Relaxed structures from a DFT study of SiHOC(CH3)(CHC(CH3)(O)) adsorbed on Rh(111)

They can include metastable forms and reference structures, such as a clean host or a free molecule. Learned potentials proposed many of the starting structures, and made any amorphous part.

A slab (C5H8O2Rh64Si), relaxed in rev-vdW-DF2 with the first 32 atoms held:
80
Lattice="10.7803 0 0 -5.3901 9.336 0 0 0 25" pbc="T T F"
Rh 0 1.556 6
Rh 2.695 1.556 6
Rh 5.39 1.556 6
Rh 8.085 1.556 6
Rh -1.347 3.89 6
Rh 1.347 3.89 6
Rh 4.043 3.89 6
Rh 6.738 3.89 6
Rh -2.695 6.224 6
Rh 0 6.224 6
Rh 2.695 6.224 6
Rh 5.39 6.224 6
Rh -4.043 8.558 6
Rh -1.348 8.558 6
Rh 1.348 8.558 6
Rh 4.043 8.558 6
Rh 1.347 0.778 8.2
Rh 4.043 0.778 8.2
Rh 6.738 0.778 8.2
Rh 9.433 0.778 8.2
Rh 0 3.112 8.2
Rh 2.695 3.112 8.2
Rh 5.39 3.112 8.2
Rh 8.085 3.112 8.2
Rh -1.347 5.446 8.2
Rh 1.347 5.446 8.2
Rh 4.043 5.446 8.2
Rh 6.738 5.446 8.2
Rh -2.695 7.78 8.2
Rh 0 7.78 8.2
Rh 2.695 7.78 8.2
Rh 5.39 7.78 8.2
Rh 5.385 4.672 10.35
Rh 2.686 0.004 10.355
Rh 5.394 0.008 10.365
Rh 10.767 0.014 10.366
Rh 4.05 2.339 10.36
Rh 6.748 2.343 10.375
Rh -1.357 2.37 10.41
Rh 1.335 2.365 10.399
Rh -2.686 4.66 10.383
Rh -0.011 4.675 10.369
Rh 2.691 4.674 10.356
Rh -1.354 6.999 10.354
Rh 1.328 7.001 10.383
Rh 4.012 6.992 10.411
Rh 6.741 6.994 10.363
Rh 2.687 9.335 10.356
Rh 0.019 1.527 12.539
Rh 2.714 1.539 12.518
Rh 5.376 1.552 12.547
Rh 1.403 3.877 12.541
Rh 4.077 3.878 12.516
Rh 5.399 6.227 12.53
Rh -2.725 6.253 12.524
Rh -4.043 8.556 12.521
Rh -1.359 8.576 12.52
Rh 1.345 8.578 12.524
Rh 4.032 8.557 12.534
Rh 8.106 1.52 12.598
Rh 6.721 3.932 12.586
Rh 2.707 6.204 12.596
Rh -0.025 6.266 12.572
Rh -1.293 3.878 12.752
O 1.631 5.1 14.3
Si 7.317 2.691 14.444
C 0.475 5.781 14.567
C -0.804 5.057 14.67
C -1.025 3.646 14.88
H -0.145 1.675 14.993
H -1.635 5.691 15
H 1.05 3.013 15.136
H 1.495 7.597 15.134
C 0.032 2.698 15.385
H 6.349 2.24 15.498
O 8.521 3.318 15.451
C 0.66 6.968 15.484
H -0.251 7.58 15.533
H -0.072 2.634 16.483
H 0.904 6.607 16.5

A slab (C5H8O2Rh64Si), relaxed in rev-vdW-DF2 with the first 32 atoms held:
80
Lattice="10.7803 0 0 -5.3901 9.336 0 0 0 25" pbc="T T F"
Rh 0 1.556 6
Rh 2.695 1.556 6
Rh 5.39 1.556 6
Rh 8.085 1.556 6
Rh -1.347 3.89 6
Rh 1.347 3.89 6
Rh 4.043 3.89 6
Rh 6.738 3.89 6
Rh -2.695 6.224 6
Rh 0 6.224 6
Rh 2.695 6.224 6
Rh 5.39 6.224 6
Rh -4.043 8.558 6
Rh -1.348 8.558 6
Rh 1.348 8.558 6
Rh 4.043 8.558 6
Rh 1.347 0.778 8.2
Rh 4.043 0.778 8.2
Rh 6.738 0.778 8.2
Rh 9.433 0.778 8.2
Rh 0 3.112 8.2
Rh 2.695 3.112 8.2
Rh 5.39 3.112 8.2
Rh 8.085 3.112 8.2
Rh -1.347 5.446 8.2
Rh 1.347 5.446 8.2
Rh 4.043 5.446 8.2
Rh 6.738 5.446 8.2
Rh -2.695 7.78 8.2
Rh 0 7.78 8.2
Rh 2.695 7.78 8.2
Rh 5.39 7.78 8.2
Rh -1.349 2.334 10.359
Rh 1.335 2.341 10.36
Rh 4.039 2.337 10.354
Rh 6.741 2.346 10.369
Rh -2.692 4.703 10.409
Rh -0.02 4.677 10.374
Rh 2.68 4.674 10.361
Rh 5.396 4.698 10.396
Rh -4.04 7.008 10.367
Rh -1.365 6.993 10.381
Rh 1.344 7.004 10.352
Rh 4.04 7.007 10.357
Rh -5.378 9.333 10.379
Rh -2.695 9.332 10.356
Rh -0.009 9.329 10.362
Rh 2.72 9.324 10.407
Rh -0.014 1.58 12.52
Rh 2.683 1.572 12.518
Rh 5.375 1.553 12.524
Rh 8.079 1.557 12.537
Rh 4.018 3.873 12.516
Rh 6.709 3.864 12.533
Rh 2.642 6.214 12.514
Rh 5.317 6.209 12.546
Rh -1.339 8.583 12.519
Rh 1.318 8.562 12.532
Rh -1.376 3.858 12.605
Rh 1.35 3.882 12.551
Rh -0.004 6.261 12.583
Rh 4.009 8.54 12.602
Rh -4.039 8.602 12.578
Rh -2.767 6.216 12.763
O 5.069 7.44 14.295
Si -0.613 5.045 14.454
C -4.553 8.122 14.564
C -3.275 7.395 14.673
C -3.055 5.985 14.888
H 6.849 4.013 15.009
H -2.446 8.03 15.007
H -0.182 0.604 15.128
H 5.65 5.349 15.136
C 6.668 5.038 15.393
H 1.56 0.579 15.543
H 0.359 4.6 15.507
O -1.822 5.66 15.463
C -4.743 9.306 15.483
H 6.766 4.984 16.492
H -4.997 8.943 16.496

A slab (C5H8O2Rh64Si), relaxed in rev-vdW-DF2 with the first 32 atoms held:
80
Lattice="10.7803 0 0 -5.3901 9.336 0 0 0 25" pbc="T T F"
Rh 0 1.556 6
Rh 2.695 1.556 6
Rh 5.39 1.556 6
Rh 8.085 1.556 6
Rh -1.347 3.89 6
Rh 1.347 3.89 6
Rh 4.043 3.89 6
Rh 6.738 3.89 6
Rh -2.695 6.224 6
Rh 0 6.224 6
Rh 2.695 6.224 6
Rh 5.39 6.224 6
Rh -4.043 8.558 6
Rh -1.348 8.558 6
Rh 1.348 8.558 6
Rh 4.043 8.558 6
Rh 1.347 0.778 8.2
Rh 4.043 0.778 8.2
Rh 6.738 0.778 8.2
Rh 9.433 0.778 8.2
Rh 0 3.112 8.2
Rh 2.695 3.112 8.2
Rh 5.39 3.112 8.2
Rh 8.085 3.112 8.2
Rh -1.347 5.446 8.2
Rh 1.347 5.446 8.2
Rh 4.043 5.446 8.2
Rh 6.738 5.446 8.2
Rh -2.695 7.78 8.2
Rh 0 7.78 8.2
Rh 2.695 7.78 8.2
Rh 5.39 7.78 8.2
Rh 5.393 0.008 10.342
Rh 0.005 0.001 10.364
Rh 8.083 0.003 10.363
Rh -1.338 2.332 10.382
Rh 1.346 2.329 10.363
Rh 4.017 2.317 10.388
Rh 6.729 2.342 10.367
Rh -2.684 4.672 10.357
Rh 0.011 4.662 10.401
Rh 2.671 4.657 10.384
Rh 5.382 4.674 10.363
Rh -4.034 7.029 10.393
Rh -1.358 7.004 10.375
Rh 1.335 7.004 10.363
Rh 4.042 7.003 10.362
Rh -2.704 9.329 10.371
Rh -0.072 1.585 12.545
Rh 5.391 1.558 12.53
Rh 8.056 1.568 12.528
Rh -1.38 3.91 12.528
Rh 4.07 3.911 12.518
Rh 6.735 3.906 12.528
Rh 2.687 6.246 12.518
Rh 5.374 6.227 12.529
Rh 1.345 8.573 12.524
Rh 4.01 8.551 12.52
Rh 2.696 1.574 12.637
Rh 1.364 3.912 12.619
Rh -2.729 6.209 12.624
Rh 0.006 6.237 12.551
Rh -1.309 8.592 12.552
Rh -4.079 8.556 12.657
C 1.28 1.099 14.394
Si -2.002 7.464 14.443
H 0.227 1.542 14.453
O 1.782 3.424 14.567
C 2.236 2.176 14.698
C -4.143 8.999 14.741
H 4.463 8.922 14.974
H 4.147 2.77 15.447
H 5.328 7.411 15.402
O -3.028 8.436 15.372
C 5.378 8.509 15.433
H -1.135 6.92 15.539
H 3.805 1.018 15.65
C 3.373 2.022 15.673
H 5.407 8.826 16.492
H 2.992 2.222 16.69

A slab (C5H8O2Rh64Si), relaxed in rev-vdW-DF2 with the first 32 atoms held:
80
Lattice="10.7803 0 0 -5.3901 9.336 0 0 0 25" pbc="T T F"
Rh 0 1.556 6
Rh 2.695 1.556 6
Rh 5.39 1.556 6
Rh 8.085 1.556 6
Rh -1.347 3.89 6
Rh 1.347 3.89 6
Rh 4.043 3.89 6
Rh 6.738 3.89 6
Rh -2.695 6.224 6
Rh 0 6.224 6
Rh 2.695 6.224 6
Rh 5.39 6.224 6
Rh -4.043 8.558 6
Rh -1.348 8.558 6
Rh 1.348 8.558 6
Rh 4.043 8.558 6
Rh 1.347 0.778 8.2
Rh 4.043 0.778 8.2
Rh 6.738 0.778 8.2
Rh 9.433 0.778 8.2
Rh 0 3.112 8.2
Rh 2.695 3.112 8.2
Rh 5.39 3.112 8.2
Rh 8.085 3.112 8.2
Rh -1.347 5.446 8.2
Rh 1.347 5.446 8.2
Rh 4.043 5.446 8.2
Rh 6.738 5.446 8.2
Rh -2.695 7.78 8.2
Rh 0 7.78 8.2
Rh 2.695 7.78 8.2
Rh 5.39 7.78 8.2
Rh 5.361 4.671 10.326
Rh 2.679 9.318 10.331
Rh -0.001 0.017 10.357
Rh 2.698 0.013 10.365
Rh 5.395 0.03 10.405
Rh 4.064 2.335 10.396
Rh 6.744 2.341 10.364
Rh -1.349 2.366 10.386
Rh 1.347 2.365 10.402
Rh -2.684 4.662 10.373
Rh -0.018 4.673 10.39
Rh 2.674 4.657 10.376
Rh -4.034 7.001 10.359
Rh -1.346 7.006 10.369
Rh 1.322 6.999 10.38
Rh 4.022 6.999 10.366
Rh 0.029 1.534 12.527
Rh 8.179 1.453 12.502
Rh 2.713 1.551 12.537
Rh 4.035 3.922 12.524
Rh 6.689 4.03 12.494
Rh 2.707 6.232 12.529
Rh -2.722 6.266 12.526
Rh 5.375 6.262 12.522
Rh 1.351 8.536 12.526
Rh 4.052 8.541 12.524
Rh -4.035 8.567 12.521
Rh -1.348 8.576 12.532
Rh 1.352 3.892 12.611
Rh -0.026 6.224 12.625
Rh 5.403 1.569 12.77
Rh -1.399 3.84 12.795
Si 7.118 2.573 14.141
H 5.566 1.716 14.465
O 1.249 4.682 14.51
C -1.181 4.821 14.73
C 0.163 5.46 14.666
C -1.457 3.436 14.983
H -1.997 5.513 14.973
H -0.722 1.423 15.168
H 0.555 2.691 15.272
H 1.291 7.188 15.309
C -0.479 2.438 15.528
O 8.004 3.122 15.455
C 0.377 6.645 15.588
H -0.477 7.337 15.563
H -0.586 2.426 16.628
H 0.498 6.27 16.622

A slab (C5H8O2Rh64Si), relaxed in rev-vdW-DF2 with the first 32 atoms held:
80
Lattice="10.7803 0 0 -5.3901 9.336 0 0 0 25" pbc="T T F"
Rh 0 1.556 6
Rh 2.695 1.556 6
Rh 5.39 1.556 6
Rh 8.085 1.556 6
Rh -1.347 3.89 6
Rh 1.347 3.89 6
Rh 4.043 3.89 6
Rh 6.738 3.89 6
Rh -2.695 6.224 6
Rh 0 6.224 6
Rh 2.695 6.224 6
Rh 5.39 6.224 6
Rh -4.043 8.558 6
Rh -1.348 8.558 6
Rh 1.348 8.558 6
Rh 4.043 8.558 6
Rh 1.347 0.778 8.2
Rh 4.043 0.778 8.2
Rh 6.738 0.778 8.2
Rh 9.433 0.778 8.2
Rh 0 3.112 8.2
Rh 2.695 3.112 8.2
Rh 5.39 3.112 8.2
Rh 8.085 3.112 8.2
Rh -1.347 5.446 8.2
Rh 1.347 5.446 8.2
Rh 4.043 5.446 8.2
Rh 6.738 5.446 8.2
Rh -2.695 7.78 8.2
Rh 0 7.78 8.2
Rh 2.695 7.78 8.2
Rh 5.39 7.78 8.2
Rh 2.686 0.001 10.346
Rh -0.002 0.027 10.382
Rh 5.374 0.013 10.363
Rh 8.084 0.011 10.356
Rh 1.333 2.347 10.396
Rh 4.023 2.348 10.372
Rh 6.728 2.344 10.363
Rh -1.344 2.351 10.387
Rh -2.682 4.657 10.401
Rh -0.006 4.663 10.379
Rh 2.682 4.655 10.38
Rh 5.389 4.667 10.362
Rh -1.354 7.001 10.364
Rh 1.343 6.999 10.355
Rh 4.036 6.999 10.362
Rh 6.733 6.999 10.369
Rh 5.384 1.557 12.54
Rh 8.04 1.555 12.509
Rh 6.71 3.898 12.535
Rh -2.715 6.234 12.535
Rh 5.378 6.225 12.533
Rh -0.033 6.28 12.507
Rh 2.703 6.257 12.521
Rh -4.04 8.547 12.522
Rh -1.364 8.573 12.524
Rh 1.339 8.577 12.513
Rh 4.032 8.555 12.513
Rh -0.004 1.534 12.588
Rh 2.686 1.533 12.568
Rh 4.041 3.92 12.635
Rh 1.316 3.978 12.635
Rh -1.357 3.894 12.713
Si 3.093 2.785 14.469
O -0.375 1.59 14.614
C -0.537 3.979 14.744
C 0.928 4.286 14.688
H 0.535 6.441 14.832
C -1.048 2.65 14.933
H 2.265 5.985 15
H -1.143 4.767 15.209
C 1.229 5.674 15.228
H 7.895 1.591 15.316
O 1.788 3.374 15.355
H 3.935 2.253 15.591
C 8.475 2.431 15.732
H 7.848 3.33 15.773
H 1.119 5.655 16.329
H 8.772 2.153 16.758
